Relaxed point defects in SnPb3Te4 (Pm-3m)

Each is one defect in a periodic cell, named by the atoms that it adds and removes. Nearby atoms may have rearranged, and its site needn't be the most stable one. Unless it was free, the lattice is the bulk crystal's, which may come from another functional.

One Te vacancy (Pb24Sn8Te31), relaxed in r2SCAN+rVV10:
63
Lattice="12.9085 0 0 0 12.9085 0 12.9085 12.9085 12.9085" pbc="T T T"
Te 6.423 3.136 0.012
Te 9.639 6.407 0.037
Te 3.202 6.505 0.038
Pb 3.259 9.539 0.038
Te 6.468 9.561 0.03
Pb 9.693 9.649 0.019
Te 12.904 9.595 0.02
Te 9.478 12.854 0.068
Pb 6.44 3.245 3.183
Pb 12.91 3.249 3.189
Pb 3.253 6.435 3.249
Pb 9.701 6.448 3.233
Pb 6.461 9.7 3.222
Pb 12.915 9.712 3.21
Te 3.209 16.099 3.192
Te 6.457 6.436 3.318
Te 12.911 6.442 3.311
Te 9.671 9.644 3.278
Te 16.122 9.637 3.285
Pb 9.693 12.903 3.273
Te 12.904 12.902 3.327
Te 9.669 16.1 3.259
Te 6.468 12.892 3.361
Pb 16.167 12.884 3.383
Sn 13.014 13.005 6.317
Pb 16.138 16.128 6.345
Sn 6.556 6.545 6.377
Sn 13.013 6.561 6.361
Te 16.111 12.884 6.417
Sn 6.565 13.003 6.399
Pb 9.675 16.145 6.437
Te 12.911 9.611 6.48
Te 19.366 9.604 6.486
Pb 9.701 9.689 6.474
Pb 16.161 9.673 6.487
Te 9.639 12.886 6.516
Te 12.905 16.063 6.459
Te 19.355 16.062 6.474
Te 9.632 19.339 6.492
Te 16.087 19.341 6.489
Pb 12.872 16.21 9.621
Pb 12.91 9.733 9.673
Pb 19.349 9.739 9.677
Pb 22.499 12.934 9.723
Te 22.57 16.113 9.717
Te 16.104 16.168 9.663
Pb 19.345 16.175 9.656
Pb 22.584 19.394 9.685
Pb 16.138 19.486 9.703
Te 16.118 22.639 9.732
Te 22.577 22.572 9.731
Te 12.895 12.928 9.793
Te 19.331 12.91 9.786
Te 12.905 19.371 9.768
Te 19.355 19.357 9.769
Pb 15.994 13.111 10.138
Sn 13.544 13.155 12.675
Pb 15.994 15.693 12.72
Sn 19.454 12.983 12.848
Sn 19.473 19.431 12.828
Sn 13.014 19.514 12.826
Te 25.804 16.038 12.903
Pb 22.499 16.108 12.897
